Relaxed structures from a DFT study of the reaction BCl3(g) → BCl2* + Cl* (dissociative adsorption; BCl2 goes to the Si rest atom and Cl to the Si adatom) at an adatom and the nearest rest atom (bare Si and bare Si) on clean Si(111)-2×2 with adatoms

They can include metastable forms, forms that only their symmetry keeps from distorting, and reference structures, such as a clean host or a free molecule. Many lattices were held, and may come from another functional. Learned potentials proposed many of the starting structures, and made any amorphous part.

A slab (1 B, 3 Cl, 12 H and 99 Si atoms), relaxed in r2SCAN+rVV10 with the first 36 atoms held:
115
Lattice="13.3149 0 0 6.6575 11.5311 0 0 0 30" pbc="T T F"
H 0 0 6
H 6.657 0 6
H 3.329 1.922 6
H 9.986 1.922 6
H 6.658 3.844 6
H 13.315 3.844 6
H 3.329 5.766 6
H 9.986 5.766 6
H 6.657 7.687 6
H 13.315 7.687 6
H 9.986 9.609 6
H 16.644 9.609 6
Si 0 0 7.49
Si 6.657 0 7.49
Si 3.329 1.922 7.49
Si 9.986 1.922 7.49
Si 6.658 3.844 7.49
Si 13.315 3.844 7.49
Si 3.329 5.766 7.49
Si 9.986 5.766 7.49
Si 6.657 7.687 7.49
Si 13.315 7.687 7.49
Si 9.986 9.609 7.49
Si 16.644 9.609 7.49
Si 2.219 0 8.275
Si 8.877 0 8.275
Si 5.548 1.922 8.275
Si 12.205 1.922 8.275
Si 2.219 3.844 8.275
Si 8.877 3.844 8.275
Si 5.548 5.766 8.275
Si 12.205 5.766 8.275
Si 8.877 7.687 8.275
Si 15.534 7.687 8.275
Si 5.548 9.609 8.275
Si 12.205 9.609 8.275
Si 2.213 0.006 10.635
Si 5.548 1.922 10.586
Si 12.211 1.922 10.635
Si 15.529 3.839 10.635
Si 8.876 3.852 10.635
Si 5.555 5.768 10.635
Si 12.207 5.766 10.588
Si 8.874 7.683 10.635
Si 15.531 7.692 10.635
Si 5.547 9.609 10.588
Si 12.213 9.607 10.635
Si 15.532 11.524 10.635
Si 4.449 0.02 11.386
Si 7.745 1.923 11.387
Si 4.45 3.825 11.386
Si 11.11 3.865 11.395
Si 14.4 5.767 11.396
Si 4.45 7.709 11.396
Si 11.109 7.665 11.395
Si 7.742 9.609 11.395
Si 17.766 11.509 11.395
Si 14.422 1.922 11.453
Si 7.769 5.768 11.453
Si 14.426 9.607 11.453
Si 4.472 0.06 13.735
Si 7.699 1.923 13.736
Si 4.473 3.786 13.735
Si 11.135 3.91 13.748
Si 14.348 5.768 13.749
Si 11.134 7.621 13.749
Si 17.791 7.755 13.749
Si 7.69 9.61 13.748
Si 17.792 11.466 13.748
Si 14.416 1.923 13.825
Si 7.773 5.774 13.825
Si 14.429 9.604 13.825
Si 9.99 1.922 14.18
Si 16.642 5.769 14.178
Si 9.984 9.606 14.178
Si 3.317 1.923 14.62
Si 6.664 3.855 14.621
Si 13.321 11.522 14.622
Si 0.004 0.006 14.658
Si 13.32 3.839 14.658
Si 9.981 5.764 14.66
Si 6.66 7.681 14.657
Si 13.318 7.697 14.658
Si 16.636 9.612 14.658
Si 16.634 5.785 16.448
Si 9.978 9.605 16.449
Si 9.998 1.929 16.451
Si 6.633 0.045 17.01
Si 3.379 1.927 17.009
Si 6.631 3.806 17.01
Si 13.237 3.975 17.063
Si 10.134 5.775 17.063
Si 13.242 7.56 17.063
Si 6.586 7.822 17.062
Si 16.792 9.61 17.062
Si 19.893 11.411 17.062
Si 8.953 0.099 17.585
Si 12.095 1.927 17.581
Si 8.95 3.754 17.59
Si 15.58 3.961 17.586
Si 5.426 5.788 17.584
Si 15.587 7.598 17.58
Si 8.929 7.786 17.58
Si 12.084 9.595 17.586
Si 8.921 11.425 17.586
Si 5.549 1.925 17.873
Si 12.205 5.769 18.176
Si 18.863 9.613 18.174
Si 9.973 1.923 18.867
Si 3.334 5.762 18.863
Si 9.989 9.623 18.865
B 5.536 1.92 19.949
Cl 6.465 0.42 20.531
Cl 3.764 1.857 20.512
Cl 6.36 3.478 20.541

A slab (1 B, 3 Cl, 12 H and 99 Si atoms), relaxed in r2SCAN+rVV10 with the first 36 atoms held:
115
Lattice="13.3149 0 0 6.6575 11.5311 0 0 0 30" pbc="T T F"
H 0 0 6
H 6.657 0 6
H 3.329 1.922 6
H 9.986 1.922 6
H 6.658 3.844 6
H 13.315 3.844 6
H 3.329 5.766 6
H 9.986 5.766 6
H 6.657 7.687 6
H 13.315 7.687 6
H 9.986 9.609 6
H 16.644 9.609 6
Si 0 0 7.49
Si 6.657 0 7.49
Si 3.329 1.922 7.49
Si 9.986 1.922 7.49
Si 6.658 3.844 7.49
Si 13.315 3.844 7.49
Si 3.329 5.766 7.49
Si 9.986 5.766 7.49
Si 6.657 7.687 7.49
Si 13.315 7.687 7.49
Si 9.986 9.609 7.49
Si 16.644 9.609 7.49
Si 2.219 0 8.275
Si 8.877 0 8.275
Si 5.548 1.922 8.275
Si 12.205 1.922 8.275
Si 2.219 3.844 8.275
Si 8.877 3.844 8.275
Si 5.548 5.766 8.275
Si 12.205 5.766 8.275
Si 8.877 7.687 8.275
Si 15.534 7.687 8.275
Si 5.548 9.609 8.275
Si 12.205 9.609 8.275
Si 2.213 0.005 10.638
Si 5.544 1.923 10.584
Si 12.211 1.922 10.637
Si 8.877 3.85 10.635
Si 15.529 3.838 10.638
Si 5.555 5.768 10.638
Si 12.208 5.769 10.584
Si 8.874 7.683 10.638
Si 15.531 7.691 10.637
Si 5.549 9.605 10.584
Si 12.212 9.609 10.638
Si 15.534 11.526 10.634
Si 4.448 0.021 11.391
Si 7.736 1.923 11.38
Si 4.449 3.824 11.391
Si 11.115 3.873 11.389
Si 14.399 5.764 11.398
Si 11.108 7.667 11.396
Si 17.764 7.709 11.397
Si 7.741 9.609 11.398
Si 17.771 11.502 11.389
Si 1.109 1.922 11.46
Si 7.769 5.766 11.453
Si 14.427 9.61 11.452
Si 4.477 0.057 13.746
Si 7.711 1.923 13.721
Si 4.479 3.789 13.745
Si 11.132 3.906 13.732
Si 17.791 11.473 13.732
Si 14.412 1.923 13.839
Si 7.778 5.777 13.826
Si 14.343 5.756 13.754
Si 11.132 7.616 13.751
Si 17.786 7.761 13.752
Si 7.685 9.617 13.754
Si 14.435 9.6 13.825
Si 9.995 1.923 14.172
Si 16.639 5.771 14.175
Si 9.982 9.603 14.177
Si 3.322 1.924 14.627
Si 6.675 3.853 14.62
Si 13.332 11.523 14.618
Si 13.311 0.01 14.671
Si 13.308 3.833 14.672
Si 9.984 5.758 14.664
Si 6.658 7.682 14.651
Si 13.318 7.693 14.651
Si 16.64 9.622 14.663
Si 9.983 1.925 16.405
Si 16.623 5.779 16.45
Si 9.964 9.604 16.451
Si 6.677 0.011 17.009
Si 3.348 1.925 17.033
Si 6.677 3.836 17.012
Si 13.204 3.943 17.079
Si 10.123 5.742 17.067
Si 13.238 7.553 17.054
Si 6.581 7.825 17.055
Si 16.782 9.638 17.067
Si 19.859 11.437 17.079
Si 8.997 0.162 17.635
Si 12 1.924 17.643
Si 8.996 3.686 17.636
Si 15.553 3.974 17.596
Si 5.417 5.793 17.577
Si 15.583 7.619 17.564
Si 8.925 7.761 17.566
Si 12.074 9.584 17.575
Si 8.893 11.407 17.597
Si 5.575 1.923 17.78
Si 12.199 5.767 18.171
Si 18.857 9.611 18.171
Si 16.633 5.799 18.861
Si 9.977 9.581 18.862
Si 9.97 1.924 19.042
B 5.686 1.919 19.796
Cl 5.784 0.422 20.693
Cl 5.733 3.415 20.699
Cl 9.883 1.924 21.111

A slab (1 B, 3 Cl, 12 H and 99 Si atoms), relaxed in r2SCAN+rVV10 with the first 36 atoms held:
115
Lattice="13.3149 0 0 6.6575 11.5311 0 0 0 30" pbc="T T F"
H 0 0 6
H 6.657 0 6
H 3.329 1.922 6
H 9.986 1.922 6
H 6.658 3.844 6
H 13.315 3.844 6
H 3.329 5.766 6
H 9.986 5.766 6
H 6.657 7.687 6
H 13.315 7.687 6
H 9.986 9.609 6
H 16.644 9.609 6
Si 0 0 7.49
Si 6.657 0 7.49
Si 3.329 1.922 7.49
Si 9.986 1.922 7.49
Si 6.658 3.844 7.49
Si 13.315 3.844 7.49
Si 3.329 5.766 7.49
Si 9.986 5.766 7.49
Si 6.657 7.687 7.49
Si 13.315 7.687 7.49
Si 9.986 9.609 7.49
Si 16.644 9.609 7.49
Si 2.219 0 8.275
Si 8.877 0 8.275
Si 5.548 1.922 8.275
Si 12.205 1.922 8.275
Si 2.219 3.844 8.275
Si 8.877 3.844 8.275
Si 5.548 5.766 8.275
Si 12.205 5.766 8.275
Si 8.877 7.687 8.275
Si 15.534 7.687 8.275
Si 5.548 9.609 8.275
Si 12.205 9.609 8.275
Si 2.213 0.006 10.635
Si 5.548 1.923 10.587
Si 12.21 1.922 10.636
Si 15.529 3.839 10.635
Si 8.875 3.852 10.635
Si 5.555 5.768 10.635
Si 12.206 5.766 10.588
Si 8.874 7.684 10.636
Si 15.531 7.693 10.635
Si 5.547 9.609 10.588
Si 12.213 9.608 10.635
Si 15.532 11.525 10.635
Si 4.449 0.02 11.387
Si 7.745 1.923 11.387
Si 4.45 3.826 11.387
Si 11.109 3.865 11.396
Si 14.4 5.767 11.395
Si 4.45 7.71 11.396
Si 11.109 7.667 11.395
Si 7.742 9.609 11.395
Si 17.766 11.509 11.395
Si 14.422 1.923 11.453
Si 7.768 5.768 11.454
Si 14.426 9.608 11.452
Si 4.472 0.06 13.737
Si 7.699 1.924 13.737
Si 4.472 3.786 13.736
Si 11.135 3.911 13.749
Si 14.348 5.767 13.748
Si 11.134 7.622 13.748
Si 17.79 7.756 13.748
Si 7.689 9.61 13.749
Si 17.791 11.465 13.748
Si 14.415 1.923 13.825
Si 7.771 5.774 13.825
Si 14.428 9.603 13.825
Si 9.991 1.923 14.18
Si 16.642 5.77 14.179
Si 9.983 9.606 14.179
Si 3.316 1.923 14.621
Si 6.663 3.856 14.622
Si 13.321 11.522 14.623
Si 0.004 0.007 14.659
Si 13.32 3.84 14.658
Si 9.98 5.766 14.659
Si 6.659 7.681 14.658
Si 13.318 7.696 14.657
Si 16.635 9.612 14.659
Si 16.634 5.785 16.45
Si 9.976 9.608 16.45
Si 9.995 1.928 16.451
Si 6.632 0.045 17.012
Si 3.376 1.928 17.01
Si 6.63 3.806 17.012
Si 13.235 3.975 17.062
Si 10.134 5.776 17.061
Si 13.241 7.56 17.061
Si 6.584 7.822 17.063
Si 16.792 9.61 17.064
Si 19.893 11.41 17.063
Si 8.952 0.1 17.59
Si 12.096 1.927 17.582
Si 8.949 3.755 17.585
Si 15.577 3.962 17.584
Si 5.424 5.787 17.588
Si 15.586 7.599 17.582
Si 8.928 7.786 17.58
Si 12.083 9.594 17.584
Si 8.921 11.424 17.589
Si 5.546 1.924 17.872
Si 12.204 5.769 18.177
Si 18.862 9.614 18.177
Si 9.978 1.933 18.867
Si 3.325 5.76 18.866
Si 9.992 9.615 18.866
B 5.536 1.916 19.946
Cl 6.173 0.268 20.525
Cl 3.785 2.179 20.515
Cl 6.637 3.29 20.545
